Relaxed structures: Al0.0625Ga0.9375As0.625P0.375/Al0.5Ga0.5As0.8125Sb0.1875 on GaAs(001)

Each layer is strained to the substrate's lattice, and an alloy is one quasirandom cell.

A superlattice of the two layers (Al14As32Ga34P11Sb5), relaxed in r2SCAN:
96
Lattice="7.9917 0 0 0 7.9917 0 0 0 34.0045" pbc="T T T"
Al 0.05 0.093 0.733
Ga 3.92 4.002 0.715
Ga 3.943 7.988 0.675
Ga 0.074 3.936 0.757
P 2.007 0.007 2.08
As 5.983 0.008 2.062
P 2.004 3.989 2.121
As 5.987 3.991 2.069
Ga 1.986 1.992 3.427
Ga 1.994 6 3.429
Ga 6.009 1.999 3.476
Ga 5.997 5.995 3.476
P 0.011 1.995 4.775
As 3.987 1.997 4.84
P 0.009 5.998 4.775
P 3.987 5.997 4.778
Ga 0.006 3.998 6.096
Ga 0.005 7.99 6.1
Ga 3.991 4.062 6.162
Ga 3.993 7.927 6.166
As 1.98 4.016 7.544
As 6.013 4.015 7.545
As 1.979 7.973 7.544
As 6.014 7.973 7.546
Ga 1.995 1.999 8.925
Ga 5.998 1.997 8.94
Ga 1.943 5.994 8.977
Ga 6.051 5.995 8.99
As 3.986 1.993 10.349
As 3.987 5.997 10.346
As 0.011 1.993 10.353
P 0.012 5.998 10.35
Ga 0.038 4.049 11.704
Al 0.047 7.937 11.723
Ga 3.956 3.998 11.755
Ga 3.948 7.987 11.774
P 1.98 4.009 13.067
As 6.011 4.012 13.11
P 1.979 7.969 13.112
As 6.013 7.969 13.116
Ga 1.939 2.02 14.381
Ga 1.998 5.96 14.447
Ga 6.058 1.997 14.49
Ga 5.995 5.988 14.557
P 0.041 2.015 15.824
As 3.963 2.013 15.766
P 0.039 5.968 15.827
P 3.96 5.97 15.827
Al 0.114 7.982 17.101
Ga 3.904 7.967 17.116
Ga 0.019 3.999 17.195
Ga 3.979 4.009 17.193
As 2.005 0.012 18.636
Sb 5.993 0.007 18.616
As 2.008 3.981 18.641
As 5.984 3.972 18.615
Al 2.087 5.991 20.023
Al 1.998 2 20.092
Ga 5.906 5.896 20.099
Al 6.001 2.09 20.174
As 3.981 2.007 21.539
As 0.021 2.013 21.578
Sb 0.012 5.983 21.59
As 3.974 5.98 21.578
Al 3.997 0.023 22.984
Ga 3.983 3.969 22.996
Al 7.988 0.1 23.103
Al 0.012 3.899 23.118
As 2.035 0.035 24.468
As 5.955 0.04 24.469
As 2.036 3.956 24.467
As 5.956 3.962 24.467
Ga 2.075 5.975 25.829
Ga 5.901 5.994 25.844
Al 2.015 2.011 25.932
Ga 5.966 2.002 25.951
As 0.009 2.028 27.36
As 3.98 2.013 27.359
Sb 0.002 5.988 27.364
As 3.979 5.976 27.351
Ga 3.939 0.013 28.738
Ga 3.999 3.974 28.811
Al 0.105 0.116 28.852
Ga 7.983 3.921 28.923
As 2.055 0.044 30.293
Sb 5.967 0.026 30.334
As 5.949 3.94 30.319
As 2.037 3.958 30.285
Al 2.097 5.99 31.639
Al 2.031 2.009 31.778
Ga 5.884 5.884 31.781
Al 5.968 2.091 31.919
As 0.045 2.022 33.245
Sb 0.032 5.986 33.209
As 3.939 5.972 33.246
As 3.954 2.021 33.291
